Relaxed surfaces of AlFe8 (R-3)

Miller indices refer to the conventional cell with roughly a = 7.0 Å, c = 7.5 Å. A slab's termination, or an adsorbate's site, needn't be the most stable one. Unless it was free, the lattice is the bulk crystal's, which may come from another functional.

A (10-11) slab (2 Al and 16 Fe atoms, net moment 39.6 μB), relaxed in RPBE with the first 9 atoms held:
18
Lattice="4.7898 0 0 -0.4454 4.7691 0 0 0 23.0893" pbc="T T F"
Fe 1.963 0.696 5.927
Al 3.85 4.324 6.332
Fe 1.332 3.173 6.863
Fe 3.498 1.974 7.35
Fe 0.863 0.957 7.96
Fe 2.575 4.583 8.507
Fe -0.012 3.489 8.923
Fe 2.134 2.343 9.481
Fe 4.323 1.307 10.025
Fe 1.666 0.142 10.55
Al 3.454 3.789 11.077
Fe 0.899 2.67 11.625
Fe 3.029 1.504 12.167
Fe 0.44 0.455 12.691
Fe 2.106 4.085 13.281
Fe 4.336 2.966 13.724
Fe 1.754 1.798 14.233
Fe 4.027 0.695 14.689

A (10-11) slab with O added as an adsorbate (4 Al, 32 Fe and 1 O atoms, net moment 79 μB), relaxed in RPBE with the first 18 atoms held:
37
Lattice="4.3445 4.7691 0 -5.2352 4.7691 0 0 0 23.0893" pbc="T T F"
Fe -3.273 5.465 5.927
Fe 1.517 5.465 5.927
Al -0.939 4.324 6.332
Al 3.85 4.324 6.332
Fe -3.458 3.173 6.863
Fe 1.332 3.173 6.863
Fe -1.292 1.974 7.35
Fe -1.737 6.743 7.35
Fe 0.863 0.957 7.96
Fe 0.418 5.726 7.96
Fe -2.215 4.583 8.507
Fe 2.575 4.583 8.507
Fe -0.012 3.489 8.923
Fe -0.458 8.258 8.923
Fe 2.134 2.343 9.481
Fe 1.689 7.112 9.481
Fe -0.467 1.307 10.025
Fe -0.912 6.076 10.025
Fe -3.572 4.91 10.557
Fe 1.225 4.912 10.554
Al -1.334 3.787 11.069
Al -1.779 8.555 11.083
Fe 0.903 2.67 11.62
Fe 0.45 7.438 11.63
Fe -2.206 6.281 12.168
Fe 2.583 6.279 12.158
Fe -4.814 5.228 12.689
Fe -0.01 5.224 12.67
Fe -2.682 4.079 13.246
Fe 2.106 4.107 13.268
Fe -0.475 2.985 13.698
Fe -0.918 7.794 13.818
Fe -3.506 6.549 14.196
Fe 1.325 6.592 14.289
Fe -0.804 0.763 14.691
Fe -1.234 5.423 14.707
O -0.183 6.834 15.372

A (10-11) slab with O added as an adsorbate (4 Al, 32 Fe and 1 O atoms, net moment 79.5 μB), relaxed in RPBE with the first 18 atoms held:
37
Lattice="4.3445 4.7691 0 -5.2352 4.7691 0 0 0 23.0893" pbc="T T F"
Fe -0.77 0.7 5.906
Fe -1.215 5.47 5.906
Fe -3.482 6.575 6.365
Fe 1.308 6.575 6.365
Fe -0.459 2.969 6.874
Fe -0.904 7.738 6.874
Fe -2.689 4.091 7.314
Fe 2.101 4.091 7.314
Fe -4.798 5.23 7.899
Fe -0.008 5.23 7.899
Fe -2.206 6.276 8.441
Fe 2.584 6.276 8.441
Fe 0.899 2.671 8.98
Fe 0.454 7.44 8.98
Al -1.336 3.791 9.503
Al 3.454 3.791 9.503
Fe -3.572 4.912 10.025
Fe 1.218 4.912 10.025
Fe -0.465 1.31 10.554
Fe -0.913 6.08 10.557
Fe -3.093 7.119 11.117
Fe 1.689 7.119 11.102
Fe -0.016 3.481 11.694
Fe -0.466 8.246 11.671
Fe -2.203 4.596 12.1
Fe 2.572 4.589 12.093
Fe 0.874 0.969 12.621
Fe 0.425 5.746 12.614
Fe -1.32 1.98 13.174
Fe -1.732 6.754 13.245
Fe -3.445 3.184 13.749
Fe 1.372 3.144 13.828
Al 3.874 4.353 14.232
Al -1.037 4.321 14.326
Fe -3.305 5.479 14.68
Fe 1.571 5.506 14.678
O 0.441 4.096 15.326

A (10-11) slab (4 Al and 32 Fe atoms, net moment 79.1 μB), relaxed in RPBE with the first 18 atoms held:
36
Lattice="4.3445 4.7691 0 -5.2352 4.7691 0 0 0 23.0893" pbc="T T F"
Fe -0.77 0.7 5.906
Fe -1.215 5.47 5.906
Fe -3.482 6.575 6.365
Fe 1.308 6.575 6.365
Fe -0.459 2.969 6.874
Fe -0.904 7.738 6.874
Fe -2.689 4.091 7.314
Fe 2.101 4.091 7.314
Fe -4.798 5.23 7.899
Fe -0.008 5.23 7.899
Fe -2.206 6.276 8.441
Fe 2.584 6.276 8.441
Fe 0.899 2.671 8.98
Fe 0.454 7.44 8.98
Al -1.336 3.791 9.503
Al 3.454 3.791 9.503
Fe -3.572 4.912 10.025
Fe 1.218 4.912 10.025
Fe -0.468 1.311 10.557
Fe -0.914 6.08 10.557
Fe -3.094 7.115 11.108
Fe 1.696 7.115 11.108
Fe -0.017 3.475 11.673
Fe -0.462 8.243 11.672
Fe -2.21 4.594 12.089
Fe 2.58 4.593 12.089
Fe 0.867 0.953 12.625
Fe 0.423 5.724 12.626
Fe -1.287 1.974 13.241
Fe -1.731 6.744 13.243
Fe -3.452 3.17 13.727
Fe 1.338 3.167 13.73
Al -0.934 4.323 14.259
Al 3.857 4.324 14.26
Fe -3.273 5.464 14.662
Fe 1.519 5.463 14.664
